Relaxed surfaces of Si17Mn15O48 (P1)

Miller indices refer to the conventional cell with roughly a = 9.6 Å, b = 10.7 Å, c = 10.6 Å, alpha = 60.1°, beta = 102.9°, gamma = 96.4°. A slab's termination, or an adsorbate's site, needn't be the most stable one. Unless it was free, the lattice is the bulk crystal's, which may come from another functional.

A (100) slab (30 Mn, 96 O and 34 Si atoms, net moment 10 μB), relaxed in r2SCAN+U with the first 88 atoms held:
160
Lattice="10.6333 0 0 -5.2962 9.3104 0 0 0 33.0984" pbc="T T F"
Mn 1.629 2.744 11.839
Mn -1.185 4.44 11.795
Mn 9.654 1.19 11.855
Mn 6.816 2.895 11.886
Mn 1.823 5.784 11.851
Mn 4.351 7.463 11.89
Mn 1.452 9.097 11.863
Mn -1.096 7.431 12.008
O -0.06 5.827 12.912
O 7.709 1.33 13.038
O -0.152 2.788 13.013
O 2.577 4.115 12.987
O 7.709 4.386 13.014
O 2.535 7.465 13.006
O 5.193 8.96 13.054
O 5.189 4.439 13.238
O 6.481 6.788 13.232
O -0.231 8.902 13.153
O -2.79 9.165 13.333
O 4.061 2.018 13.442
Si 3.874 3.62 13.782
Si 6.561 5.223 13.757
Si -4.15 8.354 13.788
Si 3.938 0.451 13.884
Si -0.248 5.937 14.532
Si -0.178 2.842 14.631
Si 2.45 7.477 14.632
Si 7.743 1.303 14.661
O -1.607 6.716 14.805
O 1.187 6.541 15.09
O 9.178 1.957 15.169
O -0.328 4.399 15.152
O 2.35 9.05 15.156
O 3.801 6.955 15.336
O 6.634 2.205 15.4
O 1.172 2.344 15.354
O 3.794 3.771 15.397
O 6.562 5.223 15.378
O -4.167 8.404 15.412
O 3.985 0.433 15.553
Mn -2.934 6.777 16.385
Mn 4.842 2.237 16.544
Mn 7.529 3.697 16.547
Mn 1.94 3.908 16.512
Mn 4.654 5.412 16.519
Mn 4.618 8.402 16.527
Mn 1.773 0.799 16.586
Si -0.639 8.535 16.753
O 5.52 0.438 17.709
O 0.017 0.614 17.697
O 2.87 2.288 17.694
O 5.73 3.73 17.73
O -2.26 5.25 17.654
O 2.914 5.303 17.708
O 5.608 6.932 17.684
O -2.204 8.593 17.69
O 8.097 1.022 17.936
O -0.893 3.108 17.909
O 0.401 5.447 17.91
O 1.984 7.777 17.976
Si 9.58 1.559 18.435
Si -0.963 4.687 18.413
Si 1.789 6.198 18.42
Si 1.634 9.306 18.457
Si 2.904 2.304 19.318
Si 5.651 3.81 19.347
Si 5.651 6.934 19.299
Si -2.287 8.516 19.347
O 2.743 0.748 19.848
O 4.338 2.944 19.839
O 5.495 5.383 19.824
O -3.512 7.531 19.759
O 1.78 3.198 20.026
O -1.031 4.736 20.033
O 1.791 6.191 20.04
O -0.947 8.012 20.046
O 6.884 0.089 20.062
O 9.676 1.554 20.053
O 6.961 3.3 20.114
O 4.587 7.863 20.066
Mn 7.744 1.678 21.236
Mn 0.016 3.082 21.227
Mn 2.625 4.635 21.212
Mn -0.189 6.332 21.167
Mn 2.818 7.676 21.224
Mn 0.01 0.044 21.262
Mn 7.812 4.787 21.258
Mn 5.196 0.012 21.38
Si -2.317 8.155 7.634
Mn 5.762 3.431 7.686
Mn 2.569 2.096 7.819
O 2.017 3.947 8.12
Mn 3.046 6.155 8.142
O 4.019 7.846 8.285
O 4.517 2.006 8.437
O 7.491 3.467 8.361
O 4.672 4.942 8.403
O -3.167 6.894 8.397
O 2.095 0.251 8.507
O -0.57 3.609 8.522
O 8.865 1.198 8.562
O 0.804 6.089 8.558
O -0.97 8.161 8.706
O 1.617 8.631 8.653
Si 8.743 2.76 9.032
Si 0.728 4.451 8.972
Si 3.202 8.989 9.037
Si 0.462 7.617 9.173
Si 4.767 5.022 10.018
Si -3.201 6.625 9.985
Si 1.973 0.332 10.144
Si 4.663 1.923 10.059
O 6.181 5.688 10.47
O 3.328 1.163 10.649
O 4.672 3.493 10.616
O 0.887 4.329 10.584
O 3.591 5.941 10.629
O 0.805 1.27 10.685
O 5.997 1.363 10.713
O 8.668 2.816 10.675
O -1.878 6.062 10.68
O -3.409 8.124 10.709
O 3.373 8.955 10.682
O 0.617 7.48 10.777
O 8.833 0.063 22.379
O 0.836 1.481 22.431
O 8.768 3.232 22.397
O 0.843 4.737 22.365
O 3.532 6.033 22.388
O -1.957 6.248 22.397
O 0.901 7.786 22.382
O 6.001 1.51 22.476
O 6.103 6.484 22.635
O -2.947 8.678 22.623
O 3.426 1.851 22.656
O 5.123 3.971 22.683
Si 2.143 0.925 23.135
Si 4.841 5.53 23.126
Si -3.081 7.103 23.119
Si 4.89 2.407 23.164
Si 8.817 0.136 24.018
Si -1.77 3.209 24.034
Si 0.857 4.775 24.002
Si 0.928 7.82 24.02
O 8.56 1.672 24.509
O -0.3 3.739 24.516
O 0.627 6.302 24.54
O 2.365 8.403 24.533
O 2.257 4.291 24.611
O -0.203 8.791 24.606
O 7.793 4.173 24.732
O 4.913 8.984 24.66
O 2.248 0.9 24.775
O 4.821 2.489 24.805
O 4.922 5.558 24.768
O -3.134 7.18 24.757
Mn 2.858 2.696 25.336
Mn 6.053 3.951 25.33
Mn 5.53 7.358 25.301
Mn -1.902 8.62 25.328
